Relaxed structures: P21/c Sr2B2O5(001) on Pnma YAlO3(001)

1 cell of Sr2B2O5(001) on 1 of YAlO3(001), with [010] along [100]; the film is strained by −0.5% and −4.7% in the plane and +2.6% along its normal. The learned potential PET-MAD placed the film on the substrate, for up to three pairs of terminations. DFT then relaxed up to 6 Å on each side of the interface, with the rest of the substrate held and the rest of the film rigid, and the same atoms of each slab alone.

The interface (14 Al, 16 B, 82 O, 16 Sr and 14 Y atoms), relaxed in r2SCAN+rVV10:
142
Lattice="5.3082 0 0 0 7.3587 0 0 0 56" pbc="T T F"
O 1.717 0.129 7.359
O 1.718 3.551 7.356
O 0.017 5.519 7.898
Y 2.765 1.843 8.194
Y 2.428 5.521 8.165
Al 0.158 3.725 8.321
Al 0.158 7.313 8.322
O 5.098 1.84 8.391
O 3.788 3.954 9.283
O 3.788 7.083 9.285
O 1.081 3.957 9.874
O 1.083 7.078 9.873
O 2.512 1.839 10.406
Al 2.664 0.001 10.838
Al 2.664 3.677 10.838
Y 5.016 5.519 10.752
Y 0.253 1.84 10.892
O 2.791 5.518 11.263
O 4.205 0.337 11.91
O 4.205 3.342 11.91
O 1.565 0.328 12.381
O 1.565 3.351 12.38
O 0.111 5.519 12.995
Al 0 0 13.425
Y 2.93 1.84 13.364
Al 0 3.679 13.425
Y 2.378 5.519 13.486
O 5.197 1.84 13.854
O 3.752 4.001 14.491
O 3.752 7.037 14.491
O 1.098 4.001 14.942
O 1.098 7.037 14.942
O 2.543 1.84 15.579
Y 5.032 5.519 15.948
Al 2.654 0 16.009
Al 2.654 3.679 16.009
Y 0.276 1.84 16.07
O 2.765 5.519 16.438
O 4.21 0.322 17.075
O 4.21 3.357 17.075
O 1.556 0.322 17.526
O 1.556 3.357 17.526
O 0.111 5.519 18.163
Y 2.93 1.84 18.532
Al 0 0 18.593
Al 0 3.679 18.593
Y 2.378 5.519 18.654
O 5.197 1.84 19.022
O 3.744 4.006 19.637
O 3.739 7.029 19.626
O 1.111 3.987 20.138
O 1.11 7.043 20.135
O 2.534 1.837 20.763
Y 5.029 5.511 21.09
Y 0.319 1.838 21.201
Al 2.67 3.676 21.219
Al 2.675 7.356 21.209
O 2.789 5.516 21.647
O 4.299 0.254 22.075
O 4.279 3.398 22.109
O 1.625 0.309 22.843
O 1.614 3.359 22.846
O 0.232 5.505 23.426
Al 5.22 0.022 23.568
Al 5.213 3.628 23.597
Y 2.545 5.55 23.949
Y 2.821 1.856 24.142
O 5.236 1.825 24.172
O 3.829 7.172 24.711
O 3.823 3.897 24.759
O 1.573 5.875 26.08
O 1.954 1.92 26.209
Sr 5.072 0.604 26.677
Sr 5.028 4.302 26.877
B 2.234 6.231 27.227
B 2.491 2.44 27.35
O 3.539 6.107 27.523
O 3.782 2.356 27.712
O 1.561 3.105 28.178
O 1.326 6.746 28.218
B 1.311 0.116 29.444
B 1.321 3.819 29.396
O 0.025 4.141 29.52
O 0.092 0.489 29.875
Sr 3.925 5.921 30.016
O 2.407 0.367 30.182
Sr 3.897 2.297 30.279
O 2.272 4.13 30.299
O 4.776 5.867 32.329
Sr 1.178 0.497 32.393
O 5.125 2.514 32.574
O 2.788 2.244 32.658
Sr 1.426 4.286 32.778
B 3.95 2.657 33.222
B 4.062 6.371 33.374
O 2.725 6.267 33.559
O 4.885 7.101 34.297
O 3.79 3.339 34.455
O 0.641 4.176 35.191
B 4.614 4.071 35.378
B 4.724 0.426 35.53
Sr 1.94 6.155 35.975
O 0.579 0.837 36.095
O 3.549 0.572 36.175
Sr 2.188 2.587 36.36
O 3.9 4.57 36.425
Sr 4.842 0.835 38.449
O 1.244 6.205 38.385
O 0.895 2.853 38.63
O 3.231 2.58 38.715
Sr 4.594 4.624 38.835
B 2.069 2.995 39.278
B 1.958 6.708 39.43
O 3.294 6.605 39.615
O 1.135 0.082 40.352
O 2.231 3.682 40.51
O 0.07 4.513 41.248
B 1.407 4.411 41.434
B 1.296 0.765 41.585
Sr 4.077 6.494 42.031
O 0.133 1.174 42.149
O 2.471 0.91 42.231
Sr 3.833 2.924 42.415
O 2.12 4.912 42.48
O 4.793 6.482 44.433
Sr 1.181 1.104 44.49
O 2.786 2.852 44.717
O 5.125 3.104 44.734
Sr 1.415 4.897 44.898
B 3.925 3.272 45.321
B 4.105 6.97 45.505
O 2.759 6.885 45.664
O 4.951 0.268 46.459
O 3.706 4.001 46.512
O 0.547 4.785 47.341
B 4.507 4.691 47.51
B 4.71 1.043 47.671
Sr 1.939 6.806 47.98
O 3.46 1.278 48.076
O 0.534 1.42 48.293
Sr 2.127 3.18 48.346
O 3.752 5.133 48.535

The strained slab of P21/c Sr2B2O5(001) alone (16 B, 40 O and 16 Sr atoms), relaxed in r2SCAN+rVV10:
72
Lattice="5.3082 0 0 0 7.3587 0 0 0 35.84" pbc="T T F"
O 1.134 5.364 6.785
O 3.225 1.71 7.036
Sr 4.818 7.32 6.992
O 0.84 1.865 7.236
Sr 4.624 3.686 7.342
B 2.089 2.091 7.656
B 1.894 5.804 7.809
O 3.242 5.707 7.979
O 1.095 6.489 8.81
O 2.328 2.861 8.867
O 0.135 3.6 9.656
B 1.482 3.522 9.817
B 1.308 7.222 9.999
Sr 4.107 5.596 10.426
O 2.505 0.024 10.596
O 0.165 0.29 10.591
Sr 3.868 2.027 10.832
O 2.168 4.018 10.887
O 4.812 5.587 12.841
Sr 1.214 0.217 12.905
O 5.161 2.234 13.087
O 2.824 1.964 13.171
Sr 1.463 4.006 13.29
B 3.987 2.378 13.735
B 4.098 6.091 13.886
O 2.761 5.987 14.071
O 4.921 6.822 14.81
O 3.826 3.059 14.968
O 0.677 3.896 15.703
B 4.65 3.792 15.89
B 4.76 0.147 16.043
Sr 1.976 5.875 16.488
O 0.615 0.558 16.607
O 3.585 0.293 16.688
Sr 2.224 2.307 16.873
O 3.936 4.29 16.938
O 1.281 5.925 18.897
Sr 4.878 0.555 18.961
O 0.931 2.573 19.143
O 3.268 2.3 19.228
Sr 4.63 4.344 19.348
B 2.106 2.715 19.791
B 1.994 6.428 19.942
O 3.331 6.325 20.128
O 1.171 7.161 20.864
O 2.267 3.402 21.022
O 0.107 4.234 21.761
B 1.443 4.131 21.946
B 1.333 0.485 22.098
Sr 4.114 6.214 22.544
O 2.507 0.631 22.743
O 0.17 0.895 22.662
Sr 3.869 2.645 22.927
O 2.156 4.632 22.992
O 4.829 6.202 24.946
Sr 1.218 0.825 25.003
O 2.822 2.573 25.23
O 5.161 2.824 25.246
Sr 1.451 4.617 25.411
B 3.961 2.992 25.834
B 4.141 6.69 26.018
O 2.796 6.605 26.177
O 3.743 3.722 27.025
O 4.988 7.347 26.972
O 0.583 4.505 27.853
B 4.543 4.411 28.023
B 4.746 0.763 28.184
Sr 1.975 6.526 28.493
O 3.496 0.999 28.588
O 0.571 1.14 28.805
Sr 2.163 2.9 28.859
O 3.788 4.853 29.048

The interface (14 Al, 16 B, 82 O, 16 Sr and 14 Y atoms), relaxed in r2SCAN+rVV10:
142
Lattice="5.3082 0 0 0 7.3587 0 0 0 56" pbc="T T F"
O 3.392 0.106 7.203
O 1.704 3.605 7.291
O 0.145 5.619 7.804
Y 2.457 5.644 8.131
Y 2.761 1.975 8.189
Al 4.95 7.308 8.232
Al 0.192 3.791 8.275
O 5.194 1.831 8.397
O 3.8 3.99 9.161
O 3.868 6.945 9.586
O 1.193 7.127 9.617
O 1.087 3.94 9.857
O 2.57 1.857 10.418
Y 0.251 1.824 10.845
Y 5.096 5.529 10.793
Al 2.662 3.687 10.859
Al 2.661 7.352 10.864
O 2.75 5.495 11.306
O 4.232 3.365 11.886
O 4.185 0.361 11.984
O 1.52 0.319 12.329
O 1.568 3.343 12.393
O 0.111 5.519 13.011
Al 0 0 13.44
Y 2.93 1.84 13.379
Al 0 3.679 13.44
Y 2.378 5.519 13.501
O 5.197 1.84 13.87
O 3.752 4.001 14.506
O 3.752 7.037 14.506
O 1.098 4.001 14.958
O 1.098 7.037 14.958
O 2.543 1.84 15.595
Al 2.654 0 16.024
Al 2.654 3.679 16.024
Y 5.032 5.519 15.963
Y 0.276 1.84 16.085
O 2.765 5.519 16.454
O 4.21 0.322 17.09
O 4.21 3.357 17.09
O 1.556 0.322 17.542
O 1.556 3.357 17.542
O 0.111 5.519 18.179
Y 2.93 1.84 18.547
Al 0 0 18.608
Al 0 3.679 18.608
Y 2.378 5.519 18.669
O 5.197 1.84 19.038
O 3.755 4.041 19.652
O 3.769 7.035 19.722
O 1.123 7.025 20.119
O 1.12 3.998 20.183
O 2.571 1.877 20.751
Y 4.997 5.533 21.103
Y 0.254 1.733 21.173
Al 2.717 3.672 21.233
Al 2.681 0.003 21.31
O 2.758 5.478 21.773
O 4.395 3.379 22.078
O 4.234 0.293 22.354
O 1.486 0.542 22.596
O 1.742 3.298 23.223
Al 0.064 3.696 23.508
O 5.2 5.434 23.462
Al 0.355 7.127 23.722
Y 2.943 1.372 24.297
Y 2.945 5.053 24.391
O 4.287 3.196 24.733
O 1.856 6.81 24.772
O 4.743 0.485 25.002
O 1.74 4.523 26.435
O 2.271 1.587 26.547
O 3.987 5.125 26.662
Sr 0.467 6.713 26.818
Sr 0.03 2.87 26.869
B 2.861 4.604 27.201
B 2.869 1.028 27.631
O 4.182 0.992 27.921
O 1.942 0.415 28.547
O 2.976 4.117 28.53
O 0.791 3.364 29.292
B 2.13 3.436 29.479
B 2.077 7.071 29.768
Sr 4.867 1.36 30.212
O 0.903 6.619 30.277
Sr 4.561 4.907 30.531
O 3.233 6.951 30.451
O 2.82 2.955 30.557
O 0.23 1.315 32.581
Sr 1.94 6.685 32.646
O 0.579 4.668 32.827
O 3.55 4.938 32.911
Sr 2.188 2.897 33.031
B 4.713 4.525 33.475
B 4.824 0.811 33.627
O 3.487 0.915 33.812
O 0.339 0.081 34.55
O 4.552 3.843 34.708
O 1.403 3.006 35.443
B 0.068 3.111 35.631
B 0.178 6.756 35.783
Sr 2.702 1.027 36.228
O 1.341 6.345 36.347
O 4.311 6.61 36.428
Sr 2.95 4.595 36.613
O 4.662 2.612 36.678
O 2.006 0.977 38.637
Sr 0.296 6.347 38.701
O 1.657 4.33 38.883
O 3.993 4.602 38.968
Sr 0.048 2.559 39.088
B 2.831 4.187 39.531
B 2.72 0.474 39.682
O 4.056 0.578 39.868
O 1.897 7.1 40.604
O 2.993 3.501 40.762
O 0.832 2.669 41.501
B 2.169 2.771 41.686
B 2.058 6.417 41.838
Sr 4.839 0.688 42.284
O 0.895 6.008 42.402
O 3.233 6.272 42.483
O 2.882 2.27 42.733
Sr 4.595 4.258 42.667
O 0.246 0.7 44.686
Sr 1.944 6.078 44.743
O 0.579 4.078 44.986
O 3.548 4.33 44.97
Sr 2.177 2.285 45.151
B 4.687 3.911 45.574
B 4.867 0.212 45.758
O 3.522 0.297 45.917
O 0.405 6.914 46.712
O 4.468 3.181 46.765
O 1.309 2.397 47.593
B 5.269 2.492 47.763
B 0.164 6.139 47.924
Sr 2.701 0.376 48.233
O 4.222 5.904 48.328
O 1.296 5.762 48.546
Sr 2.889 4.002 48.599
O 4.514 2.049 48.788
